Relaxed point defects in Zr8C4O3 (C2/m)

Each is one defect in a periodic cell, named by the atoms that it adds and removes. Nearby atoms may have rearranged, and its site needn't be the most stable one. Unless it was free, the lattice is the bulk crystal's, which may come from another functional.

One interstitial Be atom (BeC20O15Zr40), relaxed in r2SCAN with the lattice free:
76
Lattice="0 -9.3572 0 4.6222 4.6786 -9.3223 13.9539 0 -4.6691" pbc="T T T"
O 16.315 -4.675 -11.655
O 13.919 -2.323 -11.658
Zr 16.252 -2.239 -11.665
Zr 13.987 0.004 -11.742
C 16.245 0.004 -11.673
Zr 16.252 2.246 -11.665
O 13.919 2.33 -11.658
Zr 13.869 -4.675 -11.606
Zr 9.28 -2.267 -9.35
C 16.263 -2.337 -9.354
C 9.286 0.004 -9.362
Zr 11.566 0.004 -9.354
Zr 9.28 2.274 -9.35
C 16.263 2.344 -9.354
Zr 6.947 -4.675 -9.345
Zr 11.655 -4.675 -9.329
C 13.935 -4.675 -9.321
Zr 16.229 -4.675 -9.334
Zr 13.941 -2.404 -9.333
C 6.958 -2.335 -9.329
C 11.611 -2.336 -9.341
Zr 6.992 0.004 -9.349
C 6.958 2.342 -9.329
C 11.611 2.343 -9.341
Zr 13.941 2.412 -9.333
Zr 4.709 -4.675 -7.082
Zr 14.019 -4.675 -7.068
Zr 9.352 0.004 -7.076
Zr 11.625 -7.107 -7.02
O 9.302 -7.002 -7.024
O 13.94 -7.007 -7.005
C 6.976 -4.675 -7.009
O 11.635 -4.675 -7.002
Zr 6.969 -2.433 -7.018
O 4.634 -2.336 -7.007
O 9.302 -2.348 -7.024
O 13.94 -2.343 -7.005
Zr 11.625 -2.243 -7.02
O 6.906 0.004 -7.028
C 11.648 0.004 -7.031
O 4.634 2.343 -7.007
Zr 6.969 2.44 -7.018
Zr 9.234 -4.675 -6.941
Zr 4.558 0.004 -6.931
Zr 13.913 0.004 -6.942
Zr 4.626 -7.082 -4.672
C 6.937 -6.989 -4.678
Zr 9.299 -6.961 -4.68
C 11.662 -6.989 -4.683
Zr 7.016 -4.675 -4.68
C 9.299 -4.675 -4.68
Zr 11.583 -4.675 -4.68
C 6.937 -2.361 -4.678
Zr 9.299 -2.388 -4.68
C 11.662 -2.361 -4.683
Zr 4.626 -2.268 -4.672
Zr 2.32 0.004 -4.668
C 4.607 0.004 -4.673
Zr 6.907 0.004 -4.689
Be 9.299 0.004 -4.68
Zr 11.692 0.004 -4.671
O 4.659 -7.007 -2.356
O 6.964 -4.675 -2.358
O 4.659 -2.343 -2.356
Zr 4.686 0.004 -2.419
C 6.95 -9.354 -2.33
Zr 6.974 -7.107 -2.34
Zr 2.322 -6.93 -2.346
C 2.322 -4.675 -2.346
Zr 4.58 -4.675 -2.292
Zr 2.322 -2.42 -2.346
Zr 6.974 -2.243 -2.34
O 2.322 0.004 -2.346
Zr 0.018 -7.082 -0.019
Zr 0.018 -2.268 -0.019
C 0.038 0.004 -0.019
